Relaxed structures from a DFT study of F on C's site next to a vacancy of Si in SiC (P63mc); 4H polytype, on the hexagonal site of Si and the quasi-cubic site of C

They can include metastable forms, forms that only their symmetry keeps from distorting, and reference structures, such as a clean host or a free molecule. Many lattices were held, and may come from another functional. Learned potentials proposed many of the starting structures, and made any amorphous part.

A supercell with the defect (79 C, 1 F and 79 Si atoms, charge +1), relaxed in HSE06:
159
Lattice="-6.1558 10.6622 0 7.6948 -2.6655 -10.0772 -12.3116 -5.3311 0" pbc="T T T"
Si -4.635 -2.665 -10.07
Si -1.522 -2.676 -10.063
Si -3.071 -0.004 -10.061
Si 0.019 -0.011 -10.062
Si -1.547 2.68 -10.068
C -6.163 -5.322 -8.2
C -3.073 -5.324 -8.195
C -7.7 -2.664 -8.194
C -4.614 -2.662 -8.189
C -1.537 -2.665 -8.182
C 1.537 -2.664 -8.192
C 4.607 -2.66 -8.2
C -9.235 -0.006 -8.196
C -6.165 -0.004 -8.177
C -3.064 -0.006 -8.173
C 0.002 0 -8.183
C 3.076 0.002 -8.193
C -10.775 2.668 -8.17
C -7.688 2.669 -8.196
C -4.616 2.676 -8.177
C -1.539 2.664 -8.185
C 1.537 2.666 -8.19
C -6.155 5.334 -8.19
C -3.078 5.332 -8.191
C -0.004 5.324 -8.196
Si -4.622 -6.183 -7.604
Si 0.003 -3.555 -7.556
Si -6.162 -3.545 -7.561
Si -3.079 -3.549 -7.556
Si -7.696 -0.895 -7.556
Si -4.62 -0.887 -7.555
Si 1.542 -0.89 -7.554
Si 4.61 -0.884 -7.56
Si -9.207 1.761 -7.607
Si -6.15 1.775 -7.562
Si -3.081 1.779 -7.556
Si 0 1.777 -7.555
Si 3.077 1.776 -7.559
Si -7.689 4.445 -7.567
Si -4.616 4.448 -7.552
Si -1.547 4.442 -7.557
Si 1.536 4.438 -7.567
Si -3.086 7.107 -7.559
Si -0.035 7.095 -7.604
Si -1.532 -0.892 -7.545
C -7.702 -6.215 -5.676
C -9.237 -3.552 -5.665
C -6.159 -3.553 -5.677
C -3.082 -3.561 -5.659
C -10.776 -0.888 -5.668
C -7.701 -0.887 -5.659
C -4.618 -0.89 -5.66
C -1.54 -0.892 -5.655
C 1.536 -0.888 -5.663
C -12.333 1.772 -5.677
C -9.222 1.77 -5.674
C -6.159 1.778 -5.661
C -3.078 1.778 -5.661
C -0.003 1.777 -5.662
C -7.695 4.443 -5.668
C -4.615 4.447 -5.658
C -1.537 4.449 -5.66
C -10.779 4.463 -5.678
C -6.158 7.109 -5.662
C -3.079 7.112 -5.677
Si -10.784 2.672 -5.493
Si -7.68 2.679 -5.05
Si -6.186 -5.334 -5.014
Si -7.694 -2.671 -5.038
Si -4.625 -2.671 -5.035
Si -1.539 -2.668 -5.038
Si -9.239 -0.018 -5.049
Si -6.155 -0.002 -5.041
Si -3.078 0 -5.037
Si 0.001 -0.002 -5.037
Si 3.075 0.002 -5.037
Si -13.863 2.694 -5.008
Si -4.613 2.67 -5.042
Si -1.539 2.668 -5.041
Si 1.538 2.659 -5.042
Si -9.225 5.33 -5.049
Si -6.149 5.337 -5.041
Si -3.076 5.346 -5.033
Si 0.004 5.326 -5.049
Si -4.613 7.999 -5.036
C -9.244 -5.324 -3.151
C -7.701 -2.66 -3.151
C -12.294 0.04 -3.156
C -9.228 0.008 -3.153
C -6.153 -0.004 -3.151
C -13.938 2.632 -3.188
C -7.692 2.656 -3.153
C -4.614 2.662 -3.152
C -1.537 2.676 -3.151
C -9.257 5.294 -3.156
C -6.156 5.329 -3.15
C -12.324 5.428 -3.192
C -10.777 -2.661 -3.15
C -4.612 -2.673 -3.148
C -3.076 0.003 -3.149
C -0.006 0 -3.148
C -3.07 5.33 -3.146
C -7.707 7.988 -3.149
C -4.63 8.003 -3.147
F -10.514 2.518 -2.991
Si -7.688 -4.468 -2.527
Si -10.773 -4.447 -2.523
Si -12.311 -1.778 -2.519
Si -9.227 -1.798 -2.519
Si -6.154 -1.788 -2.522
Si -3.082 -1.778 -2.521
Si -13.848 0.941 -2.518
Si -7.676 0.876 -2.508
Si -4.612 0.886 -2.521
Si -1.537 0.892 -2.522
Si -15.366 3.558 -2.53
Si -6.13 3.56 -2.518
Si -3.076 3.562 -2.522
Si -10.809 6.193 -2.516
Si -7.689 6.22 -2.518
Si -4.608 6.23 -2.526
Si -6.159 8.883 -2.523
Si -10.755 0.733 -2.447
Si -9.085 3.615 -2.446
C -10.773 -4.44 -0.622
C -12.31 -1.77 -0.627
C -9.231 -1.775 -0.624
C -6.154 -1.778 -0.625
C -13.852 0.888 -0.623
C -10.765 0.886 -0.62
C -7.691 0.887 -0.62
C -4.617 0.89 -0.627
C -1.538 0.892 -0.623
C -9.226 3.55 -0.619
C -15.395 3.556 -0.628
C -6.154 3.553 -0.625
C -3.08 3.555 -0.627
C -13.852 6.223 -0.628
C -10.77 6.221 -0.623
C -7.698 6.215 -0.626
C -4.619 6.219 -0.628
C -9.234 8.887 -0.626
C -6.16 8.886 -0.622
C -12.307 3.552 -0.404
Si -10.771 -2.664 -0.01
Si -7.691 -2.67 -0.005
Si -6.149 -0.006 0
Si -3.082 0.001 -0.012
Si -0.001 0 -0.013
Si -13.869 2.66 -0.007
Si -4.613 2.664 -0.002
Si -1.545 2.67 -0.012
Si -15.384 5.329 -0.016
Si -12.315 5.347 -0.005
Si -6.154 5.331 -0.003
Si -3.081 5.332 -0.007
Si -10.773 7.996 -0.005
Si -7.7 7.996 -0.012
Si -4.616 7.995 -0.017
